Relaxed surfaces of Si4C3 (I213)

Miller indices refer to the conventional cell with roughly a = 6.8 Å. A slab's termination, or an adsorbate's site, needn't be the most stable one. Unless it was free, the lattice is the bulk crystal's, which may come from another functional.

A (110) slab (36 C and 48 Si atoms), relaxed in r2SCAN:
84
Lattice="6.9314 0 0 0 9.8025 0 0 0 28.4237" pbc="T T F"
C 1.741 0.751 7.586
C 4.984 5.421 7.6
Si 5.05 7.182 7.642
C 6.766 7.888 7.778
Si 1.78 2.539 8.004
Si 3.297 4.756 7.991
Si 1.803 6.821 8.037
Si 0.216 9.688 8.085
Si 5.789 1.729 8.276
C 3.449 7.981 8.518
Si 3.016 0.029 8.668
C 0.056 3.085 8.651
Si 6.352 4.853 8.712
C 4.358 1.301 9.341
C 0.84 6.072 9.452
Si 6.655 7.48 9.846
Si 3.06 2.541 9.939
C 3.407 4.383 9.966
C 0.032 9.316 10.074
Si 3.888 8.007 10.439
Si 5.271 0.138 10.592
Si 0.445 3.067 10.582
Si 5.073 4.927 10.625
Si 1.769 4.989 10.637
Si 1.701 0.02 10.672
C 5.218 6.777 11.027
C 1.778 1.818 11.192
C 2.571 8.548 11.737
C 5.974 3.696 11.775
C 5.154 0.667 12.374
C 1.712 5.546 12.405
Si 5.088 2.47 12.894
Si 5.296 7.247 12.915
Si 1.66 7.358 12.867
Si 1.806 2.341 12.997
Si 0.406 4.282 13.009
Si 3.893 9.165 12.97
C 0.004 7.952 13.532
Si 6.479 0.007 13.595
C 3.445 3.044 13.596
Si 3.033 4.906 13.632
C 0.894 1.225 14.212
C 4.414 6.127 14.212
Si 6.479 2.444 14.829
Si 3.033 7.347 14.791
C 3.445 9.209 14.828
C 0.004 4.301 14.892
Si 1.806 0.11 15.427
Si 0.406 7.971 15.415
Si 3.893 3.088 15.454
Si 5.296 5.006 15.509
Si 5.088 9.783 15.53
Si 1.66 4.895 15.557
C 5.154 1.784 16.05
C 1.712 6.707 16.018
C 5.974 8.557 16.648
C 2.571 3.705 16.687
C 1.778 0.632 17.232
C 5.218 5.476 17.397
Si 5.271 2.313 17.832
Si 1.701 2.43 17.752
Si 1.769 7.264 17.787
Si 5.073 7.326 17.799
Si 0.445 9.186 17.842
Si 3.888 4.246 17.985
C 0.032 2.937 18.35
C 3.407 7.87 18.457
Si 3.06 9.712 18.484
Si 6.655 4.773 18.578
C 0.84 6.181 18.972
C 4.358 1.15 19.082
Si 6.352 7.4 19.712
Si 3.016 2.422 19.755
C 0.056 9.168 19.772
C 3.449 4.272 19.906
Si 5.789 0.722 20.148
Si 0.216 2.565 20.339
Si 1.803 5.432 20.387
Si 3.297 7.497 20.433
Si 1.78 9.714 20.42
C 6.766 4.366 20.646
C 1.741 1.7 20.838
Si 5.05 5.071 20.782
C 4.984 6.832 20.823

A (110) slab (18 C and 24 Si atoms), relaxed in r2SCAN with the first 16 atoms held:
42
Lattice="6.0028 0 0 -2.0009 5.6595 0 0 0 27.843" pbc="T T F"
C -0.474 2.458 11.181
C 2.475 1.378 11.761
C 2.475 4.617 12.342
Si 0.954 5.593 12.872
Si -0.86 2.83 12.987
Si 2.759 2.83 12.987
C -0.474 4.58 13.567
Si 3.749 5.302 13.606
C -0.474 1.452 14.212
Si 3.749 1.057 14.818
C 2.475 2.494 14.856
Si 0.954 1.547 15.437
Si -0.253 4.959 15.437
Si 2.955 4.178 15.552
C 1.527 5.287 16.082
C 4.476 4.208 16.662
C 0.489 1.573 7.598
Si 5.044 2.536 7.706
C -0.589 4.29 7.829
Si 1.599 5.397 8.095
Si -1.866 5.555 8.139
C 3.523 1.68 8.595
Si 1.735 2.32 8.713
C 1.542 4.162 9.463
Si -0.256 4.032 9.884
C -1.595 5.339 10.085
Si 3.772 2.086 10.525
Si 2.979 4.299 10.618
Si 0.942 1.339 10.688
C 0.487 1.79 17.258
Si 4.962 2.767 17.793
Si 0.776 0 17.891
Si 3.134 0.008 17.867
C 3.539 1.757 18.48
Si 1.812 2.471 18.511
C 1.533 4.241 19.102
Si -0.288 3.838 19.737
C -1.462 5.326 19.806
Si 2.734 5.095 20.221
Si 1.018 1.415 20.455
Si 3.875 1.594 20.512
C -0.48 2.386 20.834

A (211) slab (24 C and 32 Si atoms), relaxed in r2SCAN with the first 28 atoms held:
56
Lattice="6.0028 0 0 0 9.8025 0 0 0 23.9815" pbc="T T F"
Si 1.748 5.52 9.69
C 0.474 8.577 10.01
Si 4.956 9.688 9.981
C 3.528 6.127 10.084
Si 4.956 4.901 10.179
C 1.527 1.87 10.382
C 4.476 3.095 10.419
Si 1.748 0 10.762
Si 5.75 1.832 11.105
C 0.474 5.482 11.127
C 3.528 9.158 11.09
Si 2.955 2.565 11.396
Si 0.758 7.352 11.462
Si 3.142 7.352 11.462
Si 3.749 0.619 12.519
C 2.475 3.676 12.84
Si 0.954 4.787 12.811
C 5.529 1.225 12.914
Si 0.954 0 13.009
C 3.528 6.771 13.212
C 0.474 7.996 13.249
Si 3.749 4.901 13.592
C 5.529 4.257 13.92
Si 1.748 6.733 13.934
C 2.475 0.581 13.956
Si 4.956 7.466 14.226
Si 2.759 2.451 14.292
Si 5.143 2.451 14.292
Si 5.964 9.784 7.067
C 1.415 1.012 7.432
C 4.492 3.7 7.355
Si 3.05 4.696 7.374
Si 5.865 4.825 7.701
Si 2.845 9.795 7.68
C 2.601 8.081 7.839
C 5.572 6.569 7.931
Si 3.754 6.779 8.233
C 4.485 0.593 8.255
C 1.53 4.171 8.273
Si 1.122 2.349 8.624
Si 4.803 2.391 8.603
Si 1.016 7.52 8.556
Si 5.731 5.52 15.361
C 4.558 8.742 15.537
C 1.532 6.106 15.732
Si 2.957 9.638 15.652
Si 3.006 4.905 15.892
Si 5.892 0.011 16.069
C 5.607 1.897 16.1
C 2.403 3.106 16.085
Si 3.763 1.886 16.431
C 1.437 9.08 16.483
C 4.563 5.384 16.756
Si 0.983 7.409 16.944
Si 0.843 2.904 17.199
Si 4.717 6.866 17.802

A (321) slab (36 C and 48 Si atoms), relaxed in r2SCAN with the first 36 atoms held:
84
Lattice="6.0028 0 0 -2.0009 14.9735 0 0 0 25.0689" pbc="T T F"
Si 1.748 3.349 10.565
Si -0.253 12.699 10.575
C -0.474 14.607 10.555
C 4.476 0.83 10.823
Si -1.243 10.161 10.799
Si 1.141 10.161 10.799
C 1.527 12.004 10.775
Si 4.956 2.649 10.929
C 3.528 3.87 11.067
Si 3.749 14.433 11.257
C 0.474 6.29 11.457
Si 4.956 7.387 11.639
Si 2.955 0.125 11.682
C 0.474 3.04 11.969
Si 1.748 7.352 12.427
C 1.527 9.26 12.408
Si 1.748 12.975 12.417
C 3.528 6.657 12.627
Si 0.758 4.813 12.651
Si 3.142 4.813 12.651
C 4.476 10.456 12.676
Si -1.047 12.275 12.781
C 3.528 13.496 12.919
Si -0.253 9.085 13.11
C 2.475 0.943 13.31
Si 0.954 2.039 13.491
Si 2.955 9.751 13.534
C 0.474 12.666 13.821
Si 3.749 2.004 14.28
C 3.528 3.912 14.26
Si 3.749 7.627 14.27
C 5.529 1.309 14.48
C 0.474 5.108 14.528
Si 0.758 14.439 14.504
Si 3.142 14.439 14.504
Si 0.954 6.927 14.634
Si 4.138 13.151 7.316
C 0.69 11.391 7.41
Si 0.949 13.143 7.529
C -0.463 14.229 7.56
Si 2.087 10.396 7.925
Si -1.104 10.89 7.882
C 4.461 2.049 7.965
Si 3.013 3.03 8.095
C 2.552 13.713 8.222
Si -0.374 8.544 8.545
Si -0.194 3.106 8.585
Si 1.15 0.458 8.911
Si 4.822 0.507 8.89
C 1.508 2.321 8.909
C -0.468 4.869 8.915
C 2.531 6.24 9.238
C 1.443 9.145 9.203
Si 3.743 4.911 9.353
Si 2.796 7.918 9.46
C -1.518 11.636 9.631
Si 0.976 5.492 9.84
Si 2.96 12.721 9.829
C 4.437 8.444 10.103
C -0.504 8.132 14.733
Si 1.737 3.744 14.922
C 2.393 10.509 15.304
Si 0.893 11.706 15.472
Si 4.87 4.456 15.556
C 2.532 7.286 15.585
Si 3.813 11.628 15.843
C -0.642 10.911 16.029
C 3.563 13.456 16.068
Si 0.029 1.816 16.299
Si 3.095 1.78 16.447
Si -0.682 9.14 16.352
C 0.644 14.822 16.499
C 1.578 2.849 16.604
Si 2.37 8.913 16.562
Si -1.183 14.656 16.707
C 4.632 2.846 16.851
Si 3.108 6.354 17.067
Si 1.762 13.312 17.106
C 4.798 5.664 17.158
C 0.661 8.461 17.363
Si 0.328 6.742 17.597
Si 1.133 4.033 17.987
C 1.74 5.686 17.953
Si 4.794 4 18.391

A (111) slab (36 C and 48 Si atoms), relaxed in r2SCAN with the first 32 atoms held:
84
Lattice="9.8025 0 0 4.9012 8.4892 0 0 0 25.5385" pbc="T T F"
Si 7.237 1.349 10.675
Si 2.451 1.547 10.675
Si 5.016 5.593 10.675
Si 9.802 5.659 10.862
C 8.577 4.281 11.248
C 11.608 5.287 11.248
C 9.222 7.41 11.248
Si 9.183 2.472 11.469
Si 12.872 6.717 11.469
Si 7.352 7.789 11.469
C 6.127 1.378 12.196
C 3.031 2.494 12.196
C 5.546 4.617 12.196
Si 4.901 2.83 12.48
Si 12.139 4.178 12.676
Si 7.352 4.377 12.676
Si 9.917 8.423 12.676
Si 0 0 12.863
C 9.222 1.75 13.249
C 13.478 7.111 13.249
C 6.707 8.117 13.249
Si 3.07 1.057 13.47
Si 7.352 2.13 13.47
Si 4.282 5.302 13.47
C 11.028 4.208 14.197
C 7.933 5.324 14.197
C 10.447 7.446 14.197
Si 9.802 5.659 14.481
Si 9.917 2.764 14.677
Si 7.237 7.008 14.677
Si 12.253 7.207 14.677
Si 4.901 2.83 14.864
Si 0 0 7.203
Si 2.682 1.464 7.525
Si 7.194 1.591 7.525
C 9.003 1.579 7.507
Si 4.828 5.435 7.525
C 13.736 7.007 7.507
C 6.669 8.392 7.507
Si 9.802 5.659 8.168
C 10.869 4.207 8.428
C 8.011 5.462 8.428
C 10.527 7.309 8.428
Si 9.847 2.699 8.69
Si 7.216 7.101 8.69
Si 12.344 7.178 8.69
Si 4.901 2.83 9.24
C 3.753 1.445 9.266
C 6.674 2.528 9.266
C 4.276 4.516 9.266
Si 7.95 3.915 9.442
Si 12.239 4.927 9.442
Si 9.218 8.136 9.442
C 10.448 1.783 10.236
C 6.122 7.038 10.236
C 12.837 8.157 10.236
Si 0 0 10.488
C 3.7 1.402 15.252
C 6.738 2.503 15.252
C 4.265 4.584 15.252
Si 7.984 3.902 15.454
Si 12.233 4.963 15.454
Si 9.19 8.113 15.454
C 10.519 1.735 16.171
C 6.045 7.002 16.171
C 12.843 8.242 16.171
Si 0 0 16.627
Si 2.513 1.416 16.74
Si 7.32 1.468 16.74
Si 4.871 5.605 16.74
Si 9.802 5.659 16.805
C 8.55 4.359 17.235
C 11.555 5.225 17.235
C 9.302 7.394 17.235
Si 9.374 2.571 17.584
Si 12.691 6.832 17.584
Si 7.342 7.575 17.584
C 6.011 1.442 18.014
C 3.144 2.563 18.014
C 5.548 4.485 18.014
Si 4.901 2.83 18.083
Si 11.526 3.593 18.076
Si 7.151 5.2 18.076
Si 10.73 8.186 18.076

A (312) slab (36 C and 48 Si atoms), relaxed in r2SCAN with the first 35 atoms held:
84
Lattice="6.0028 0 0 2.0009 14.9735 0 0 0 25.5224" pbc="T T F"
Si 3.749 12.84 10.565
Si 1.748 2.274 10.809
Si 5.75 4.137 10.799
C 5.529 13.51 10.838
Si 2.955 4.913 10.946
Si 6.956 12.325 11.163
C 3.528 1.703 11.252
C 6.477 10.597 11.74
Si 6.956 7.362 11.916
C 3.528 9.386 11.935
Si 0.758 0 11.959
Si 3.142 0 11.959
C 2.475 13.074 11.983
C 2.475 6.277 12.155
Si 3.749 3.214 12.417
C 5.529 3.884 12.69
Si 3.749 7.622 12.661
Si 1.748 9.485 12.651
Si 4.956 10.261 12.799
Si 0.954 2.699 13.015
C 5.529 7.051 13.105
C 0.474 0.971 13.592
C 2.475 3.448 13.836
Si 2.759 5.348 13.812
Si 5.143 5.348 13.812
Si 2.955 12.709 13.768
C 5.529 14.734 13.788
C 4.476 11.624 14.007
Si 5.75 8.562 14.27
C 1.527 9.232 14.543
Si 5.75 12.97 14.514
Si 3.749 14.833 14.504
Si 4.956 0.635 14.651
Si 2.955 8.047 14.868
C 7.53 12.398 14.957
C 1.599 3.013 7.4
Si 6.159 1.979 7.473
Si 2.989 1.931 7.81
Si 4.799 4.711 8.121
C 4.608 2.706 8.238
C 2.704 0.252 8.298
Si 1.191 4.558 8.34
Si 5.019 11.696 8.281
C 7.685 13.654 8.576
Si 0.885 0.058 8.678
C 6.464 10.766 8.652
Si 1.843 7.011 8.945
Si 1.849 11.903 8.903
Si 5.815 13.903 8.874
C 3.339 7.975 9.178
C 3.556 11.311 9.412
Si 4.792 7.001 9.472
C 4.54 5.274 9.994
C 6.426 7.734 10.013
Si 4.95 2.094 10.086
C 1.521 4.07 10.139
Si 3.107 9.569 10.105
Si 6.775 9.636 10.074
C 0.463 0.976 10.304
C 2.45 6.318 15.405
Si 2.927 3.108 15.721
C 5.555 5.128 15.666
C 4.497 8.721 15.681
Si 4.809 10.636 15.676
Si 7.145 10.708 15.669
C 4.499 2.124 15.761
Si 5.831 3.3 16.035
Si 7.702 13.871 16.137
Si 0.86 6.268 16.315
C 3.498 14.542 16.392
Si 3.805 5.475 16.53
C 1.375 2.64 16.572
Si 4.907 13.345 16.713
Si 0.893 1.074 17.291
Si 4.589 7.74 17.338
C 4.574 11.606 17.351
C 1.448 10.604 17.541
C 6.43 7.459 17.551
C 6.536 13.769 17.592
Si 1.613 8.742 17.931
Si 3.264 10.529 17.898
Si 4.643 0.57 18.267
C 3.364 8.763 18.268
Si 6.269 11.881 18.51

A (332) slab (42 C and 56 Si atoms), relaxed in r2SCAN with the first 37 atoms held:
98
Lattice="9.8025 0 0 0 11.4944 0 0 0 23.8918" pbc="T T F"
Si 7.352 9.02 10.043
C 7.933 0.797 10.203
Si 3.07 7.964 10.23
Si 2.451 2.734 10.347
C 1.806 6.517 10.26
Si 0 1.177 10.424
Si 7.237 2.539 10.382
C 8.577 5.527 10.436
C 1.225 11.192 10.397
Si 9.183 3.784 10.969
Si 0.115 9.854 11.121
C 5.546 6.022 11.311
Si 4.901 9.951 11.293
C 4.321 0.248 11.369
Si 2.451 0.66 11.521
C 3.031 3.932 11.68
C 6.707 9.652 11.738
Si 7.971 11.098 11.707
Si 7.352 5.869 11.825
C 6.127 2.833 11.875
Si 4.901 4.312 11.902
Si 2.336 5.674 11.86
C 3.676 8.662 11.913
Si 4.282 6.919 12.446
Si 5.016 1.494 12.598
Si 0 1.592 12.771
C 9.222 3.382 12.847
C 0.645 9.157 12.789
Si 7.352 3.795 12.999
C 1.806 1.293 13.216
Si 3.07 2.739 13.185
C 7.933 7.067 13.158
Si 7.237 8.809 13.337
Si 2.451 9.004 13.303
C 8.577 0.302 13.391
C 1.225 5.968 13.353
Si 0 7.447 13.38
C 0.598 8.021 7.038
Si 0.035 0.633 7.182
Si 2.645 2.107 7.249
C 9.028 2.234 7.187
Si 9.762 6.321 7.155
C 1.799 0.52 7.444
Si 7.243 2.126 7.376
C 7.984 6.076 7.436
Si 7.291 7.663 7.634
Si 2.257 7.953 7.583
C 1.021 5.005 7.722
C 8.798 10.797 7.669
Si 9.153 9.072 7.861
Si 0.036 3.525 8.207
Si 2.471 5.795 8.513
C 4.217 5.326 8.645
C 5.602 11.166 8.596
Si 4.853 3.723 8.718
Si 7.944 4.758 8.724
C 3.003 9.207 8.712
C 6.644 3.392 8.777
Si 4.879 9.509 8.804
Si 7.433 11.104 8.837
C 3.704 2.343 8.937
C 6.051 8.031 8.944
Si 2.321 10.997 8.872
Si 4.271 0.635 9.462
Si 4.957 6.658 9.644
C 0.647 2.886 9.88
C 9.189 8.542 9.861
Si 0.002 6.811 9.994
Si 9.149 10.051 13.948
Si 0.084 4.606 14.087
Si 4.837 4.798 14.247
C 5.592 0.8 14.28
C 4.328 6.62 14.343
Si 4.937 10.563 14.394
Si 2.451 6.924 14.457
C 6.631 4.468 14.648
C 3.129 10.27 14.598
Si 7.887 5.893 14.666
Si 7.4 0.594 14.843
C 3.567 3.529 14.838
C 6.066 9.181 14.782
Si 2.463 0.576 14.879
Si 4.465 1.907 15.489
Si 4.996 7.896 15.624
C 8.086 1.974 15.784
C 0.623 3.895 15.829
Si 9.688 7.804 15.777
C 1.703 7.676 15.926
C 9.13 9.606 15.858
Si 0.013 2.116 15.954
C 1.107 0.736 16.087
Si 7.02 3.357 16.144
Si 2.475 4.325 16.213
Si 7.273 10.135 16.198
C 8.49 6.547 16.309
Si 2.709 9.143 16.27
Si 0.799 10.534 16.43
Si 8.905 4.829 16.617
